Relaxed structures from a DFT study of a Si dangling bond (backed by two O and one Si) near the interface of SiO2 on Si0.75Ge0.25(110) strained to Si

They can include metastable forms and reference structures, such as a clean host or a free molecule. Learned potentials proposed many of the starting structures, and made any amorphous part.

A reaction's end (Ge24H7O73Si128, net moment 1 μB), relaxed in r2SCAN:
232
Lattice="10.8886 0 0 0 11.5491 0 -0.1192 0.8476 31.2664" pbc="T T T"
Si 1.51 4.098 0.541
Si 1.495 0.324 0.614
Si 7.936 2.16 0.628
Si 7.97 6.078 0.628
Si 1.464 7.902 0.65
Si 2.863 6.039 0.675
Si 2.728 9.883 0.699
Si 6.634 0.215 0.848
Si 2.901 2.205 0.766
Si 6.686 4.134 0.831
Si 6.715 8.036 0.838
Si 8.078 9.936 0.802
Si 0.007 0.303 2.501
Si 9.497 2.202 2.45
Si 0.021 4.12 2.451
Si 9.498 6.025 2.46
Ge 0.018 7.951 2.568
Si 9.543 9.925 2.617
Si 4.03 6.048 2.708
Si 3.99 9.905 2.688
Si 5.349 0.248 2.777
Si 4.046 2.182 2.782
Ge 5.404 4.123 2.804
Ge 5.397 7.995 2.788
Si 1.24 0.27 4.538
Si 8.162 2.193 4.46
Si 1.286 4.158 4.485
Si 8.202 6.043 4.489
Si 6.786 0.289 4.611
Ge 2.615 2.199 4.641
Si 2.669 6.046 4.599
Si 1.301 7.943 4.607
Ge 2.646 9.901 4.63
Ge 8.186 9.903 4.597
Si 6.857 4.128 4.653
Si 6.826 7.945 4.666
Si 10.852 0.244 6.505
Ge 9.467 2.168 6.474
Ge -0.019 4.149 6.489
Si 4.082 6.041 6.501
Si 9.497 6.086 6.461
Si -0.025 7.978 6.546
Si 5.458 0.256 6.554
Ge 4.077 2.206 6.587
Si 5.471 4.143 6.551
Si 5.435 7.97 6.565
Si 4.082 9.897 6.557
Si 9.512 9.888 6.576
Ge 8.124 6.06 8.42
Ge 1.345 0.265 8.467
Si 6.791 0.264 8.485
Si 2.702 2.219 8.528
Si 8.126 2.188 8.463
Si 1.335 4.105 8.475
Si 6.775 4.1 8.489
Ge 2.718 6.048 8.47
Si 1.338 7.993 8.474
Si 6.749 8.003 8.52
Si 2.738 9.872 8.496
Si 8.146 9.896 8.494
Si 9.489 2.185 10.389
Si -0.011 4.084 10.405
Si 4.077 6.083 10.427
Ge 9.543 6.06 10.396
Si 0.018 8.016 10.43
Si 9.514 9.897 10.411
Si -0.034 11.817 10.435
Ge 5.407 11.813 10.44
Si 4.012 2.199 10.463
Ge 5.418 4.122 10.456
Si 5.43 7.984 10.475
Si 4.036 9.861 10.465
Si 8.134 2.19 12.319
Si 1.32 4.1 12.348
Si 2.68 2.185 12.393
Si 6.783 4.092 12.412
Ge 2.679 6.062 12.352
Ge 8.136 6.051 12.384
Si 1.309 8.017 12.406
Si 6.745 7.99 12.433
Si 2.709 9.897 12.415
Ge 8.163 9.896 12.386
Si 1.345 11.803 12.357
Si 6.777 11.832 12.397
Si 4.057 2.169 14.303
Ge 9.523 2.216 14.251
Si 5.427 4.07 14.333
Si 0.011 4.15 14.294
Ge 4.1 6.064 14.333
Si 9.53 6.061 14.309
Ge 0.017 11.779 14.348
Si 5.42 11.823 14.319
Si -0.027 7.977 14.355
Si 5.428 8.03 14.394
Si 4.033 9.917 14.387
Si 9.487 9.862 14.375
Si 1.456 4.097 16.154
Ge 8.082 6.051 16.203
Si 6.763 11.827 16.246
Si 2.777 2.166 16.261
Ge 8.207 2.192 16.271
Si 6.742 4.089 16.271
Si 2.728 6.032 16.268
Si 8.082 9.906 16.264
Si 1.353 11.846 16.338
Ge 1.304 7.97 16.367
Si 6.695 8.015 16.389
Si 2.71 9.919 16.375
Si 0.19 4.189 18.074
Si 9.519 5.936 18.064
Si 4.113 2.177 18.212
Si 9.668 2.32 18.185
Si 5.442 4.106 18.242
Si 4.033 5.989 18.21
Si 9.41 9.968 18.178
Si 5.459 11.798 18.198
Si 10.665 7.973 18.26
Si -0.03 11.806 18.27
Si 5.291 7.944 18.367
Si 4.013 9.976 18.37
H 3.192 2.157 19.389
O 8.626 2.748 19.392
O 8.599 5.501 19.369
O 1.052 4.327 19.49
O 6.436 11.734 19.524
O 6.383 4.103 19.605
O 3.099 5.992 19.566
O 8.528 10.109 19.571
O 0.859 11.57 19.637
O 6.1 7.68 19.801
O 3.156 10.299 19.754
Si 7.963 4.124 19.945
Si 1.911 5.333 20.434
Si 0.296 7.926 20.538
Si 7.422 10.87 20.465
Si 1.8 10.648 20.585
O 1 6.534 21.015
O 1.143 9.231 20.998
H 9.87 7.996 21.207
Si 6.106 8.2 21.328
O 6.645 9.727 21.31
O 8.271 4.122 21.506
O 8.068 11.919 21.509
O 2.511 4.51 21.675
O 4.623 8.23 21.999
O 1.997 11.466 21.955
O 6.981 7.222 22.3
H 10.221 10.554 22.487
O 3.121 2.108 22.606
O 4.964 4.004 22.589
Si 3.37 3.7 22.748
Si 7.701 0.85 23.01
O 6.602 2.024 23.02
Si 8.739 4.607 22.954
O 9.188 6.171 23.013
Si 2.103 0.984 23.163
O 9.992 3.736 23.456
Si 8.099 7.279 23.49
O 0.719 1.692 23.625
Si 6.093 3.43 23.616
Si 4.443 8.347 23.607
O 8.415 8.872 23.669
O 9.036 1.301 23.771
O 7.388 4.379 23.842
O 7.03 11.175 23.791
O 3.197 9.283 23.985
Si 10.227 2.302 24.174
O 4.126 6.87 24.217
O 5.816 8.94 24.247
O 2.941 4.071 24.276
Si 7.228 9.722 24.418
O 2.685 11.781 24.479
H 0.362 9.214 24.848
O 0.781 10.077 24.844
Si 2.381 10.268 24.98
O 5.348 3.289 25.058
O 7.824 6.851 25.051
Si 3.898 3.813 25.568
O 10.144 2.541 25.784
Si 3.615 6.709 25.751
O 2.012 6.974 25.847
O 7.587 9.929 25.98
O 10.296 7.167 26.114
O 9.087 4.889 26.332
O 4.003 5.246 26.324
Si 8.818 6.483 26.281
H 6.675 0.72 26.491
O 3.261 2.693 26.523
O 2.859 10.022 26.514
O 4.38 7.856 26.582
Si 9.474 3.443 26.95
Si 0.81 7.041 26.924
Si 6.766 10.902 27.003
O 5.302 10.29 27.2
Si 4.071 9.28 27.289
O 8.135 2.804 27.613
O 8.149 7.046 27.635
O 1.377 1.313 27.79
Si 2.652 2.285 27.949
O 0.882 5.757 27.877
O 1.01 8.307 27.894
O 10.48 3.586 28.214
O 7.477 10.892 28.455
O 9.867 12.038 28.546
O 2.179 3.632 28.724
O 9.682 9.436 28.709
O 3.743 1.488 28.845
Si 0.796 4.467 28.822
O 3.85 8.884 28.848
O 7.385 4.956 28.917
Si 7.458 3.357 28.98
Si 7.432 6.555 28.99
Si 0.541 12.131 28.959
O 5.935 2.842 29.066
O 5.925 7.152 29.077
Si 0.356 9.189 29.06
O 1.113 10.622 29.129
Si 8.936 10.823 29.094
Si 4.768 7.992 29.848
Si 4.808 2.067 29.913
O 8.312 2.913 30.3
O 8.323 6.984 30.289
O 0.662 1.34 30.389
O 0.551 4.878 30.368
O 0.475 8.519 30.525
O 3.789 6.98 30.653
O 8.873 10.914 30.702
O 5.525 0.907 30.78
H 3.556 10.747 30.828
O 4.007 3.056 30.914
O 5.516 9.006 30.859
H 5.593 5.031 30.981

A reaction's end (Ge24H7O73Si128, net moment 1 μB), relaxed in HSE06:
232
Lattice="10.8886 0 0 0 11.5491 0 -0.1192 0.8476 31.2664" pbc="T T T"
Si 1.502 0.322 0.64
Si 7.939 2.167 0.649
Si 1.513 4.094 0.553
Si 7.969 6.08 0.636
Si 2.863 6.039 0.684
Si 1.468 7.902 0.668
Si 2.732 9.881 0.726
Si 2.906 2.204 0.786
Si 6.688 4.138 0.849
Si 8.069 9.94 0.811
Si 6.633 0.224 0.866
Si 6.714 8.035 0.85
Si 0.005 0.305 2.515
Si 9.499 2.204 2.466
Si 0.02 4.122 2.459
Si 9.496 6.023 2.468
Ge 0.015 7.951 2.58
Si 9.542 9.927 2.62
Si 4.028 6.048 2.717
Si 3.993 9.907 2.708
Si 5.349 0.25 2.793
Si 4.051 2.183 2.797
Ge 5.406 4.126 2.822
Ge 5.396 7.994 2.802
Si 1.237 0.27 4.547
Si 8.162 2.194 4.468
Si 1.286 4.162 4.489
Si 8.204 6.043 4.495
Si 6.787 0.291 4.621
Ge 2.611 2.2 4.649
Si 2.669 6.047 4.606
Si 1.301 7.942 4.616
Ge 2.645 9.902 4.645
Ge 8.187 9.904 4.602
Si 6.862 4.13 4.667
Si 6.829 7.943 4.676
Si 10.851 0.242 6.511
Ge 9.468 2.168 6.479
Ge -0.019 4.151 6.493
Si 4.084 6.042 6.502
Si 9.498 6.089 6.463
Si -0.026 7.979 6.549
Si 5.461 0.256 6.56
Ge 4.079 2.207 6.591
Si 5.473 4.144 6.557
Si 5.436 7.97 6.571
Si 4.087 9.898 6.565
Si 9.513 9.888 6.58
Ge 8.123 6.061 8.418
Ge 1.347 0.265 8.469
Si 6.794 0.264 8.486
Si 2.702 2.22 8.529
Si 8.126 2.188 8.465
Si 1.336 4.105 8.477
Si 6.776 4.099 8.491
Ge 2.718 6.05 8.469
Si 1.339 7.996 8.47
Si 6.749 8.006 8.523
Si 2.741 9.871 8.498
Si 8.147 9.897 8.494
Si 9.49 2.185 10.386
Si -0.01 4.082 10.404
Si 4.079 6.086 10.425
Ge 9.547 6.061 10.392
Si 0.02 8.02 10.42
Si 9.514 9.898 10.408
Si -0.035 11.818 10.434
Ge 5.405 11.813 10.437
Si 4.01 2.199 10.46
Ge 5.416 4.122 10.454
Si 5.431 7.986 10.475
Si 4.036 9.859 10.463
Si 8.133 2.19 12.311
Si 1.322 4.099 12.342
Ge 2.678 6.065 12.347
Si 2.679 2.184 12.387
Si 6.782 4.09 12.406
Ge 8.134 6.05 12.376
Si 1.309 8.021 12.391
Si 6.743 7.99 12.43
Si 2.71 9.897 12.408
Ge 8.162 9.897 12.381
Si 1.347 11.801 12.351
Si 6.776 11.834 12.392
Ge 9.528 2.216 14.237
Si 4.058 2.168 14.291
Si 5.427 4.068 14.323
Si 0.013 4.154 14.285
Ge 4.101 6.064 14.329
Si 9.534 6.063 14.295
Si -0.026 7.978 14.331
Ge 0.017 11.775 14.34
Si 5.419 11.822 14.31
Si 5.428 8.032 14.389
Si 4.032 9.917 14.377
Si 9.486 9.858 14.37
Si 1.458 4.099 16.142
Si 2.775 2.166 16.243
Ge 8.086 6.057 16.188
Si 6.768 11.824 16.231
Ge 8.212 2.19 16.255
Si 6.751 4.088 16.251
Si 2.724 6.036 16.262
Ge 1.288 7.968 16.348
Si 8.082 9.901 16.258
Si 1.356 11.844 16.327
Si 6.69 8.016 16.386
Si 2.702 9.914 16.355
Si 0.193 4.191 18.062
Si 9.519 5.933 18.055
Si 4.117 2.177 18.181
Si 9.678 2.319 18.166
Si 5.451 4.099 18.213
Si 4.038 5.977 18.198
Si 9.402 9.977 18.179
Si 5.451 11.796 18.17
Si 10.644 7.976 18.257
Si 4.004 9.979 18.344
Si -0.026 11.803 18.256
Si 5.277 7.944 18.361
O 8.59 5.486 19.343
H 3.202 2.162 19.36
O 8.638 2.739 19.373
O 1.045 4.331 19.48
O 6.407 11.728 19.507
O 6.389 4.08 19.575
O 3.122 5.944 19.563
O 8.521 10.145 19.565
O 0.847 11.56 19.63
O 3.157 10.324 19.726
O 6.073 7.693 19.8
Si 7.965 4.108 19.921
Si 1.92 5.317 20.425
Si 0.317 7.924 20.526
Si 7.398 10.884 20.453
Si 1.807 10.654 20.568
O 1.039 6.543 21.001
O 1.19 9.215 20.972
Si 6.093 8.211 21.326
O 6.639 9.732 21.295
O 8.275 4.111 21.48
O 8.023 11.942 21.499
O 2.486 4.491 21.677
O 1.991 11.471 21.938
O 4.618 8.246 22.007
H 10.076 10.764 22.191
O 6.966 7.234 22.298
O 3.094 2.104 22.616
O 4.938 3.997 22.584
Si 3.348 3.692 22.752
H 10.385 10.468 22.797
Si 8.723 4.613 22.925
Si 7.672 0.858 23.005
O 6.568 2.024 23.029
O 9.17 6.179 22.971
Si 2.069 0.981 23.155
O 9.969 3.749 23.453
Si 8.089 7.28 23.481
O 0.683 1.69 23.606
Si 6.073 3.439 23.607
Si 4.441 8.357 23.612
O 8.405 8.867 23.666
O 9.001 1.325 23.762
O 7.365 4.394 23.8
O 7.022 11.173 23.782
O 3.209 9.305 23.993
Si 10.2 2.311 24.165
O 4.105 6.887 24.221
O 2.93 4.069 24.279
O 5.818 8.935 24.25
Si 7.225 9.722 24.411
O 2.635 11.78 24.475
O 0.785 10.033 24.87
O 7.846 6.841 25.042
H 0.385 9.171 24.98
Si 2.379 10.268 24.993
O 5.344 3.311 25.055
Si 3.893 3.821 25.567
O 10.125 2.546 25.775
Si 3.606 6.718 25.755
O 2.005 6.976 25.869
O 7.59 9.939 25.968
O 10.297 7.159 26.142
O 9.079 4.887 26.343
O 3.996 5.254 26.317
Si 8.817 6.479 26.288
H 6.667 0.722 26.481
O 3.265 2.702 26.528
O 2.879 10.034 26.519
O 4.375 7.858 26.586
Si 9.475 3.445 26.954
Si 0.81 7.041 26.951
Si 6.775 10.907 26.995
O 5.319 10.283 27.208
Si 4.083 9.282 27.294
O 8.148 2.809 27.64
O 8.135 7.04 27.637
O 1.398 1.312 27.818
O 0.892 5.771 27.913
O 1.005 8.315 27.908
Si 2.667 2.293 27.957
O 10.498 3.594 28.201
O 7.501 10.907 28.435
O 9.889 12.04 28.571
O 2.188 3.639 28.723
O 9.691 9.445 28.734
O 3.766 1.508 28.847
Si 0.806 4.466 28.832
O 7.392 4.959 28.936
O 3.867 8.885 28.851
Si 7.472 3.364 29.005
Si 7.43 6.556 29
Si 0.56 12.129 28.984
O 5.952 2.851 29.099
O 5.924 7.145 29.092
Si 0.362 9.194 29.08
O 1.125 10.621 29.149
Si 8.944 10.832 29.103
Si 4.816 2.08 29.931
Si 4.772 7.989 29.857
O 8.322 2.929 30.326
O 8.317 6.986 30.299
O 0.68 1.33 30.413
O 0.561 4.857 30.381
O 0.485 8.527 30.542
O 3.785 6.988 30.662
O 8.846 10.922 30.706
O 5.523 0.92 30.802
O 4.002 3.058 30.927
O 5.52 8.997 30.87
H 3.562 10.747 30.857
H 5.592 5.028 31.001

A reaction's end (Ge24H7O73Si128, net moment 1 μB), relaxed in HSE06:
232
Lattice="10.8886 0 0 0 11.5491 0 -0.1192 0.8476 31.2664" pbc="T T T"
Si 1.499 0.324 0.642
Si 1.512 4.101 0.553
Si 7.965 6.082 0.638
Si 7.935 2.168 0.653
Si 2.864 6.045 0.683
Si 1.466 7.905 0.667
Si 2.73 9.885 0.726
Si 2.902 2.208 0.785
Si 6.71 8.037 0.85
Si 8.065 9.941 0.813
Si 6.63 0.225 0.867
Si 6.685 4.14 0.851
Si 0.003 0.307 2.517
Si 9.498 2.207 2.467
Si 0.02 4.126 2.459
Si 9.495 6.026 2.468
Ge 0.014 7.954 2.579
Si 9.54 9.93 2.621
Si 4.028 6.051 2.717
Si 3.991 9.91 2.708
Si 5.347 0.253 2.794
Si 4.049 2.185 2.796
Ge 5.405 4.128 2.824
Ge 5.395 7.998 2.803
Si 1.237 0.272 4.547
Si 8.162 2.197 4.469
Si 1.285 4.165 4.489
Si 8.204 6.046 4.494
Si 6.787 0.294 4.621
Ge 2.611 2.203 4.648
Si 2.669 6.05 4.605
Si 1.301 7.945 4.615
Ge 2.645 9.905 4.646
Ge 8.186 9.907 4.602
Si 6.863 4.133 4.667
Si 6.829 7.946 4.676
Si 10.851 0.244 6.51
Ge 9.469 2.17 6.48
Ge -0.019 4.153 6.493
Si 4.085 6.044 6.501
Si 9.5 6.092 6.461
Si 5.462 0.259 6.561
Ge 4.08 2.21 6.589
Si 5.474 4.147 6.556
Si -0.024 7.982 6.55
Si 5.437 7.973 6.571
Si 4.088 9.9 6.566
Si 9.514 9.89 6.579
Ge 8.126 6.064 8.416
Ge 1.35 0.267 8.466
Si 6.796 0.266 8.487
Si 2.704 2.222 8.526
Si 8.128 2.19 8.466
Si 1.339 4.108 8.476
Si 6.778 4.102 8.49
Ge 2.721 6.052 8.469
Si 1.342 7.999 8.471
Si 6.751 8.008 8.523
Si 2.744 9.874 8.499
Si 8.148 9.899 8.492
Si 9.495 2.187 10.386
Si -0.006 4.085 10.403
Si 4.081 6.088 10.425
Ge 9.552 6.065 10.386
Si 0.025 8.024 10.422
Si 9.518 9.9 10.403
Si -0.031 11.819 10.43
Ge 5.408 11.814 10.439
Si 4.014 2.202 10.456
Ge 5.419 4.125 10.452
Si 5.434 7.988 10.477
Si 4.04 9.86 10.466
Si 8.138 2.192 12.31
Si 1.328 4.101 12.341
Ge 2.682 6.068 12.349
Si 1.352 11.802 12.345
Si 2.683 2.186 12.38
Si 6.789 4.094 12.401
Ge 8.141 6.053 12.368
Si 1.312 8.024 12.397
Si 6.748 7.991 12.432
Si 2.716 9.898 12.414
Ge 8.166 9.899 12.375
Si 6.782 11.835 12.393
Ge 9.529 2.218 14.238
Si 4.071 2.17 14.275
Si 5.431 4.071 14.314
Si 0.018 4.152 14.284
Ge 4.105 6.069 14.332
Si 9.54 6.061 14.285
Si -0.024 7.98 14.338
Ge 0.023 11.779 14.332
Si 5.426 11.823 14.311
Si 5.441 8.034 14.399
Si 4.041 9.915 14.384
Si 9.492 9.865 14.36
Si 1.473 4.09 16.133
Si 2.796 2.167 16.225
Si 6.744 4.089 16.246
Ge 8.086 6.05 16.168
Si 8.089 9.917 16.244
Si 6.761 11.83 16.244
Ge 8.21 2.195 16.257
Si 2.723 6.036 16.264
Si 1.38 11.851 16.303
Ge 1.277 7.968 16.362
Si 6.712 8.021 16.399
Si 2.708 9.913 16.365
Si 9.527 5.846 18.013
Si 0.225 4.151 18.06
Si 9.419 10.064 18.146
Si 4.114 2.178 18.178
Si 9.681 2.312 18.165
Si 5.449 4.097 18.214
Si 4.039 5.983 18.2
Si 0.018 11.844 18.228
Si 5.449 11.799 18.196
Si 10.499 7.972 18.306
Si 5.29 7.943 18.363
Si 4.006 9.973 18.362
H 8.937 7.851 18.662
H 3.186 2.171 19.347
O 8.62 5.419 19.318
O 8.65 2.691 19.393
O 1.062 4.327 19.479
O 8.562 10.253 19.539
O 6.393 11.749 19.543
O 6.398 4.052 19.567
O 3.11 5.979 19.556
O 0.893 11.611 19.599
O 3.148 10.287 19.747
O 6.085 7.677 19.8
Si 7.972 4.066 19.923
Si 1.908 5.347 20.419
Si 7.421 10.912 20.458
Si 0.221 7.934 20.563
Si 1.786 10.656 20.555
O 1.083 9.255 20.924
O 0.993 6.558 20.966
Si 6.126 8.208 21.32
O 6.696 9.718 21.272
H 9.871 7.997 21.351
O 8.261 4.102 21.484
O 8.049 11.94 21.529
O 2.485 4.544 21.682
O 1.951 11.449 21.943
O 4.654 8.255 22.006
O 6.997 7.228 22.29
O 3.04 2.115 22.562
O 4.924 3.967 22.579
Si 3.327 3.694 22.736
Si 8.705 4.587 22.937
Si 7.672 0.836 23.033
O 9.172 6.143 23.005
Si 2.055 0.976 23.142
O 6.574 2.006 23.051
O 9.937 3.701 23.457
Si 8.105 7.269 23.488
O 0.67 1.663 23.624
Si 6.057 3.42 23.611
Si 4.464 8.352 23.61
O 8.433 8.858 23.67
O 8.999 1.268 23.816
O 7.341 4.383 23.805
O 7.003 11.142 23.779
O 3.243 9.316 23.983
Si 10.189 2.278 24.189
O 4.098 6.885 24.208
O 2.914 4.05 24.269
O 5.847 8.897 24.264
Si 7.244 9.702 24.419
O 2.673 11.796 24.454
H 0.405 9.198 24.842
O 0.81 10.064 24.824
O 7.839 6.843 25.048
Si 2.403 10.284 24.97
O 5.323 3.296 25.056
Si 3.873 3.814 25.561
Si 3.594 6.717 25.742
O 10.127 2.539 25.794
O 1.994 6.982 25.852
O 7.614 9.935 25.972
O 10.29 7.153 26.142
O 9.07 4.882 26.341
O 3.977 5.251 26.302
Si 8.811 6.475 26.292
O 3.246 2.702 26.529
O 2.885 10.044 26.503
H 6.68 12.265 26.479
O 4.362 7.854 26.578
Si 0.806 7.046 26.943
Si 9.471 3.445 26.963
Si 6.785 10.9 26.991
O 5.329 10.272 27.185
Si 4.083 9.283 27.281
O 8.144 2.808 27.647
O 8.132 7.036 27.641
O 1.387 1.315 27.823
O 0.901 5.775 27.905
O 1.005 8.319 27.901
Si 2.657 2.295 27.962
O 10.491 3.608 28.21
O 7.496 10.898 28.439
O 9.881 12.038 28.574
O 2.183 3.641 28.73
O 9.69 9.442 28.736
O 3.76 1.509 28.848
Si 0.805 4.477 28.833
O 3.871 8.895 28.841
O 7.384 4.959 28.941
Si 7.467 3.364 29.01
Si 7.425 6.556 29.003
Si 0.552 12.129 28.987
O 5.947 2.849 29.1
O 5.92 7.149 29.09
Si 0.363 9.194 29.077
O 1.122 10.622 29.149
Si 8.94 10.827 29.106
Si 4.81 2.08 29.932
Si 4.769 7.997 29.852
O 8.317 2.93 30.33
O 8.313 6.987 30.301
O 0.672 1.329 30.417
O 0.562 4.874 30.381
O 0.49 8.524 30.538
O 3.779 6.998 30.657
O 8.843 10.918 30.708
O 5.518 0.921 30.804
O 3.998 3.06 30.927
O 5.518 9.002 30.868
H 3.559 10.75 30.858
H 5.588 5.03 31.004
